Relaxed surfaces of ZnSGaAs2Al (P3m1)

Miller indices refer to the conventional cell with roughly a = 4.0 Å, c = 9.7 Å. A slab's termination, or an adsorbate's site, needn't be the most stable one. Unless it was free, the lattice is the bulk crystal's, which may come from another functional.

A (11-20) slab (6 Al, 12 As, 6 Ga, 6 S and 6 Zn atoms), relaxed in r2SCAN:
36
Lattice="6.8595 0 0 0 9.651 0 0 0 23.8408" pbc="T T F"
As 4.668 3.874 6.664
As 0.08 7.191 6.673
S 2.23 0.841 7.065
Ga 2.569 3.037 7.43
Al 4.866 6.23 7.375
Zn 0.191 9.418 7.525
Ga 5.619 3.189 8.823
Al 1.036 6.5 8.815
As 3.354 7.272 8.932
Zn 3.386 0.042 8.953
S 5.636 0.858 9.037
As 1.046 4.025 8.981
S 2.216 0.857 10.933
As 4.514 3.992 10.873
As 6.806 7.275 10.884
Zn 6.796 0.047 10.995
Ga 2.216 3.194 10.977
Al 4.5 6.478 10.952
Zn 3.366 0.047 12.845
S 5.646 0.857 12.908
Ga 5.646 3.194 12.863
Al 1.07 6.478 12.889
As 1.084 3.992 12.967
As 3.376 7.275 12.957
S 2.206 0.858 14.804
Zn 6.815 0.042 14.888
As 4.476 4.025 14.86
As 6.783 7.272 14.909
Ga 2.189 3.189 15.018
Al 4.466 6.5 15.026
Zn 3.62 9.418 16.315
Ga 5.998 3.037 16.411
Al 1.436 6.23 16.466
S 5.659 0.841 16.776
As 1.238 3.874 17.177
As 3.51 7.191 17.168

A (01-14) slab (6 Al, 12 As, 6 Ga, 6 S and 6 Zn atoms), relaxed in r2SCAN with the first 12 atoms held:
36
Lattice="3.9603 0 0 0 16.7735 0 0 0 23.8757" pbc="T T F"
Al 0 0.016 10.924
As 1.98 1.416 10.921
Zn 0 5.612 10.917
S 1.98 7.009 10.918
Ga 0 11.155 10.986
As 1.98 12.556 10.981
Al 1.98 2.821 12.897
As 0 4.221 12.894
Zn 1.98 8.417 12.89
S 0 9.814 12.891
Ga 1.98 13.96 12.959
As 0 15.361 12.955
As 1.98 12.678 6.747
As 1.98 7.034 6.797
S 1.98 1.611 6.918
Zn 0 0.522 7.427
Al 0 11.531 7.424
Ga 0 5.873 7.482
Zn 1.98 2.775 8.903
Ga 1.98 8.277 8.939
Al 1.98 13.973 8.867
As 0 15.388 8.915
S 0 4.198 8.992
As 0 9.692 9.014
S 1.98 12.517 14.796
Al 0 5.619 14.947
As 1.98 7.041 14.876
As 1.98 1.389 14.97
Zn 0 11.094 14.971
Ga 0 16.757 14.973
Zn 1.98 14.256 16.282
Ga 1.98 3.254 16.519
Al 1.98 8.87 16.455
S 0 15.3 16.814
As 0 4.443 17.148
As 0 10.039 17.143

A (01-13) slab (5 Al, 10 As, 5 Ga, 5 S and 5 Zn atoms), relaxed in r2SCAN with the first 10 atoms held:
30
Lattice="3.9603 0 0 -1.9802 14.1071 0 0 0 25.0888" pbc="T T F"
Al 1.98 13.57 10.887
As 1.98 0.85 11.08
Zn 0 5.005 11.663
S 1.98 6.388 11.859
Ga 0 10.484 12.506
As 1.98 11.872 12.698
Al 1.98 1.965 13.233
As 0 3.351 13.426
Zn 1.98 7.507 14.009
S 0 8.89 14.205
S 1.98 1.663 7.122
Zn 0 0.582 7.465
As 1.98 6.972 7.744
Ga 0 5.724 8.249
As 1.98 12.5 8.543
Al 0 11.247 8.979
Zn 1.98 2.506 9.313
S 0 3.876 9.535
Ga 1.98 7.869 10.058
As 0 9.281 10.326
As 1.98 0.251 15.02
Ga 1.98 12.943 14.966
Al 0 4.457 15.68
As 1.98 5.858 15.762
S 1.98 11.357 16.527
Zn 0 10.081 16.554
Ga 1.98 1.867 16.833
As 0 2.939 17.648
Al 1.98 7.506 17.561
As 0 8.515 18.41

A (11-22) slab (6 Al, 12 As, 6 Ga, 6 S and 6 Zn atoms), relaxed in r2SCAN with the first 14 atoms held:
36
Lattice="6.8595 0 0 0 10.432 0 0 0 24.6291" pbc="T T F"
S 2.286 8.171 10.331
Al 1.143 3.692 10.634
As 3.43 4.44 10.941
Ga 2.286 10.326 11.216
As 4.573 0.643 11.523
Zn 3.43 6.676 11.858
S 5.716 7.419 12.163
Al 4.573 2.94 12.466
As 0 3.688 12.773
Ga 5.716 9.574 13.048
As 1.143 10.323 13.355
Zn 0 5.924 13.69
S 2.286 6.667 13.995
Al 1.143 2.188 14.298
As 3.65 5.986 6.973
As 4.769 2.127 7.566
Al 1.741 4.773 7.629
Ga 2.439 2.366 7.922
Zn 3.762 7.763 8.52
Al 4.597 4.382 8.627
S 5.739 8.925 8.56
As 6.823 5.254 9.162
Ga 5.63 0.671 9.273
As 1.105 1.369 9.717
Zn 0.01 7.519 9.98
As 3.427 2.987 14.685
Ga 2.216 8.775 14.965
As 4.576 9.624 15.292
Zn 3.272 5.252 15.539
Al 5.025 1.584 15.776
S 5.564 5.958 15.752
Ga 6.115 8.087 16.309
As 0.294 2.094 16.664
Zn 0.241 4.473 16.677
As 1.436 8.14 17.296
S 1.945 5.884 17.407
